Relaxed surfaces of YAuSn (F-43m)

Miller indices refer to the conventional cell with roughly a = 6.7 Å. A slab's termination, or an adsorbate's site, needn't be the most stable one. Unless it was free, the lattice is the bulk crystal's, which may come from another functional.

A (100) slab (10 Au, 10 Sn and 10 Y atoms), relaxed in r2SCAN:
30
Lattice="6.6975 0 0 0 6.6975 0 0 0 32.0437" pbc="T T F"
Au 1.674 5.023 8.197
Sn 6.63 0.068 9.259
Sn 3.417 3.281 9.259
Y 3.518 0.17 9.361
Y 6.528 3.179 9.361
Au 1.674 1.674 11.019
Au 5.023 5.023 11.018
Sn 3.357 0.007 12.676
Sn 6.69 3.341 12.676
Y 3.345 3.353 12.668
Y 0.004 6.693 12.668
Au 5.023 1.674 14.348
Au 1.674 5.023 14.344
Y 3.345 0 16.022
Sn 6.693 0 16.022
Y 0.004 3.349 16.022
Sn 3.353 3.349 16.022
Au 1.674 1.674 17.7
Au 5.023 5.023 17.696
Y 0.004 0.004 19.375
Y 3.345 3.345 19.375
Sn 6.69 3.356 19.368
Sn 3.357 6.69 19.368
Au 5.023 1.674 21.025
Au 1.674 5.023 21.025
Y 6.528 3.518 22.683
Y 3.518 6.528 22.683
Sn 3.417 3.416 22.784
Sn 6.63 6.63 22.784
Au 1.674 1.674 23.847

A (100) slab (5 Au, 5 Sn and 5 Y atoms), relaxed in r2SCAN with the first 6 atoms held:
15
Lattice="4.7358 0 0 0 4.7358 0 0 0 30.3693" pbc="T T F"
Sn 0 0 12.673
Y 2.368 2.368 12.673
Au 0 2.368 14.347
Y 0 0 16.022
Sn 2.368 2.368 16.022
Au 2.368 0 17.696
Au 0 2.368 7.858
Sn 2.368 2.368 9.219
Y 0 0 9.398
Au 2.368 0 11.015
Sn 0 0 19.366
Y 2.368 2.368 19.377
Au 0 2.368 21.021
Y 0 0 22.72
Sn 2.368 2.368 22.759

A (111) slab (4 Au, 4 Sn and 4 Y atoms), relaxed in r2SCAN with the first 6 atoms held:
12
Lattice="4.7358 0 0 -2.3679 4.1013 0 0 0 28.8337" pbc="T T F"
Y 2.368 1.367 11.517
Au 0 0 12.483
Sn 0 2.734 13.45
Y 0 0 15.384
Au 0 2.734 16.35
Sn 2.368 1.367 17.317
Y 0 2.734 7.778
Au 2.368 1.367 8.518
Sn 0 0 9.608
Y 0 2.734 19.278
Au 2.368 1.367 20.268
Sn 0 0 20.888

A (110) slab (7 Au, 7 Sn and 7 Y atoms), relaxed in r2SCAN:
21
Lattice="4.7358 0 0 0 6.6975 0 0 0 29.5075" pbc="T T F"
Sn 0 6.629 7.445
Au 2.368 1.588 7.739
Y 0 3.354 7.685
Y 2.368 0.017 10.017
Sn 2.368 3.388 9.988
Au 0 5.033 10.01
Sn 0 0.011 12.385
Au 2.368 1.698 12.388
Y 0 3.362 12.377
Y 2.368 0.024 14.754
Sn 2.368 3.378 14.754
Au 0 5.036 14.754
Sn 0 0.011 17.123
Au 2.368 1.698 17.12
Y 0 3.362 17.13
Y 2.368 0.017 19.49
Sn 2.368 3.388 19.52
Au 0 5.033 19.497
Au 2.368 1.588 21.768
Y 0 3.354 21.823
Sn 0 6.629 22.063

A (331) slab (10 Au, 10 Sn and 10 Y atoms), relaxed in r2SCAN with the first 12 atoms held:
30
Lattice="4.7358 0 0 2.3679 10.3215 0 0 0 29.8968" pbc="T T F"
Y 4.736 4.346 12.26
Au 2.368 2.716 12.644
Sn 4.736 1.086 13.028
Y 2.368 8.149 13.796
Au 4.736 6.519 14.18
Sn 2.368 4.889 14.564
Y 2.368 1.63 15.333
Au 0 0 15.717
Sn 4.736 8.692 16.101
Y 4.736 5.432 16.869
Au 2.368 3.803 17.253
Sn 4.736 2.173 17.637
Au 2.368 1.104 7.984
Y 4.736 2.895 8.171
Sn 2.368 10.008 8.169
Y 2.368 7.044 9.112
Au 4.736 5.47 9.436
Sn 2.368 3.818 10.014
Y 2.368 0.558 10.712
Au 2.368 9.217 11.091
Sn 4.736 7.582 11.451
Y 2.368 9.314 18.476
Au 4.736 7.648 18.771
Sn 2.368 6.018 19.122
Y 2.368 2.493 19.916
Au 4.736 0.985 20.604
Sn 4.736 9.686 20.95
Y 4.736 6.627 21.432
Au 2.368 4.824 21.64
Sn 4.736 3.455 21.99

A (331) slab (10 Au, 10 Sn and 10 Y atoms), relaxed in r2SCAN with the first 12 atoms held:
30
Lattice="4.7358 0 0 2.3679 10.3215 0 0 0 29.8968" pbc="T T F"
Y 4.736 4.346 12.26
Au 2.368 2.716 12.644
Sn 4.736 1.086 13.028
Y 2.368 8.149 13.796
Au 4.736 6.519 14.18
Sn 2.368 4.889 14.564
Y 2.368 1.63 15.333
Au 0 0 15.717
Sn 4.736 8.692 16.101
Y 4.736 5.432 16.869
Au 2.368 3.803 17.253
Sn 4.736 2.173 17.637
Au 2.368 1.043 7.919
Y 4.736 2.854 8.199
Sn 2.368 9.982 8.166
Y 2.368 7.037 9.135
Au 4.736 5.461 9.446
Sn 2.368 3.823 10.017
Y 2.368 0.57 10.682
Au 2.368 9.228 11.092
Sn 4.736 7.598 11.453
Y 2.368 9.318 18.482
Au 4.736 7.648 18.769
Sn 2.368 6.018 19.125
Y 2.368 2.482 19.918
Au 4.736 0.965 20.633
Sn 4.736 9.686 20.944
Y 4.736 6.62 21.431
Au 2.368 4.824 21.632
Sn 4.736 3.459 21.986
